Relaxed surfaces of Cu2Mn9Al5 (P4mm)

Miller indices refer to the conventional cell with roughly a = 3.9 Å, c = 14.4 Å. A slab's termination, or an adsorbate's site, needn't be the most stable one. Unless it was free, the lattice is the bulk crystal's, which may come from another functional.

A (001) slab (10 Al, 4 Cu and 18 Mn atoms, net moment 0.1 μB), relaxed in r2SCAN with the first 20 atoms held:
32
Lattice="3.9054 0 0 0 3.9054 0 0 0 40.7277" pbc="T T F"
Mn 0 0 12.342
Al 1.953 1.953 12.347
Mn 1.953 0 14.149
Mn 0 1.953 14.149
Al 0 0 15.92
Al 1.953 1.953 15.922
Mn 1.953 0 17.694
Mn 0 1.953 17.694
Mn 0 0 19.474
Al 1.953 1.953 19.549
Cu 1.953 0 21.178
Cu 0 1.953 21.178
Al 0 0 22.796
Mn 1.953 1.953 22.867
Mn 1.953 0 24.611
Mn 0 1.953 24.611
Mn 0 0 26.381
Al 1.953 1.953 26.385
Mn 1.953 0 28.188
Mn 0 1.953 28.188
Cu 1.953 0 7.113
Cu 0 1.953 7.113
Al 0 0 8.696
Mn 1.953 1.953 8.759
Mn 1.953 0 10.544
Mn 0 1.953 10.544
Al 0 0 29.924
Al 1.953 1.953 29.933
Mn 1.953 0 31.686
Mn 0 1.953 31.686
Mn 0 0 33.429
Al 1.953 1.953 33.408

A (001) slab (10 Al, 4 Cu and 18 Mn atoms), relaxed in r2SCAN with the first 20 atoms held:
32
Lattice="3.9054 0 0 0 3.9054 0 0 0 40.739" pbc="T T F"
Mn 1.953 0 12.532
Mn 0 1.953 12.532
Al 0 0 14.302
Al 1.953 1.953 14.304
Mn 1.953 0 16.076
Mn 0 1.953 16.076
Mn 0 0 17.856
Al 1.953 1.953 17.931
Cu 1.953 0 19.561
Cu 0 1.953 19.561
Al 0 0 21.178
Mn 1.953 1.953 21.249
Mn 1.953 0 22.993
Mn 0 1.953 22.993
Mn 0 0 24.763
Al 1.953 1.953 24.768
Mn 1.953 0 26.57
Mn 0 1.953 26.57
Al 0 0 28.341
Al 1.953 1.953 28.342
Mn 1.953 1.953 7.244
Al 0 0 7.289
Mn 1.953 0 8.991
Mn 0 1.953 8.991
Mn 0 0 10.741
Al 1.953 1.953 10.728
Mn 1.953 0 30.13
Mn 0 1.953 30.13
Mn 0 0 31.931
Al 1.953 1.953 31.988
Cu 1.953 0 33.572
Cu 0 1.953 33.572

A (100) slab (30 Al, 12 Cu and 54 Mn atoms), relaxed in r2SCAN with the first 32 atoms held:
96
Lattice="3.9054 0 0 0 28.0768 0 0 0 24.0436" pbc="T T F"
Cu 0 0.016 11.045
Mn 1.953 1.704 11.045
Mn 0 3.448 11.045
Al 1.953 5.223 11.045
Mn 0 7.025 11.045
Al 1.953 8.798 11.045
Mn 0 10.57 11.045
Al 1.953 12.425 11.045
Cu 0 14.054 11.045
Mn 1.953 15.743 11.045
Mn 0 17.487 11.045
Al 1.953 19.261 11.045
Mn 0 21.064 11.045
Al 1.953 22.836 11.045
Mn 0 24.608 11.045
Al 1.953 26.464 11.045
Cu 1.953 0.016 12.998
Al 0 1.634 12.998
Mn 1.953 3.448 12.998
Mn 0 5.218 12.998
Mn 1.953 7.025 12.998
Al 0 8.796 12.998
Mn 1.953 10.57 12.998
Mn 0 12.35 12.998
Cu 1.953 14.054 12.998
Al 0 15.672 12.998
Mn 1.953 17.487 12.998
Mn 0 19.257 12.998
Mn 1.953 21.064 12.998
Al 0 22.835 12.998
Mn 1.953 24.608 12.998
Mn 0 26.388 12.998
Mn 1.953 1.577 7.029
Mn 1.953 15.615 7.029
Mn 0 3.414 7.084
Al 1.953 5.226 7.123
Mn 0 7.015 7.108
Al 1.953 8.818 7.105
Mn 0 10.643 7.08
Al 1.953 12.516 7.102
Mn 0 17.453 7.084
Al 1.953 19.264 7.123
Mn 0 21.053 7.108
Al 1.953 22.856 7.105
Mn 0 24.681 7.08
Al 1.953 26.554 7.102
Cu 0 13.994 7.186
Cu 0 28.032 7.186
Cu 1.953 0.015 9.12
Al 0 1.582 9.075
Mn 1.953 3.404 9.084
Mn 0 5.225 9.053
Mn 1.953 7.069 9.09
Al 0 8.818 9.073
Mn 1.953 10.573 9.077
Mn 0 12.337 9.079
Cu 1.953 14.053 9.12
Al 0 15.62 9.075
Mn 1.953 17.442 9.084
Mn 0 19.264 9.053
Mn 1.953 21.108 9.09
Al 0 22.857 9.073
Mn 1.953 24.611 9.077
Mn 0 26.375 9.079
Cu 0 0.007 14.933
Al 1.953 5.225 14.944
Cu 0 14.046 14.933
Al 1.953 19.264 14.944
Mn 1.953 1.697 14.994
Mn 0 3.418 15.006
Mn 0 7.048 14.961
Al 1.953 8.805 14.972
Mn 0 10.562 14.99
Al 1.953 12.431 14.965
Mn 1.953 15.735 14.994
Mn 0 17.457 15.006
Mn 0 21.087 14.961
Al 1.953 22.843 14.972
Mn 0 24.601 14.99
Al 1.953 26.47 14.965
Cu 1.953 0.012 16.865
Mn 0 5.283 16.904
Mn 1.953 7.007 16.937
Cu 1.953 14.05 16.865
Mn 0 19.322 16.904
Mn 1.953 21.046 16.937
Al 0 1.499 16.989
Mn 1.953 3.425 17.033
Al 0 8.78 16.985
Mn 1.953 10.593 16.982
Mn 0 12.416 16.993
Al 0 15.537 16.989
Mn 1.953 17.463 17.033
Al 0 22.818 16.985
Mn 1.953 24.631 16.982
Mn 0 26.454 16.993
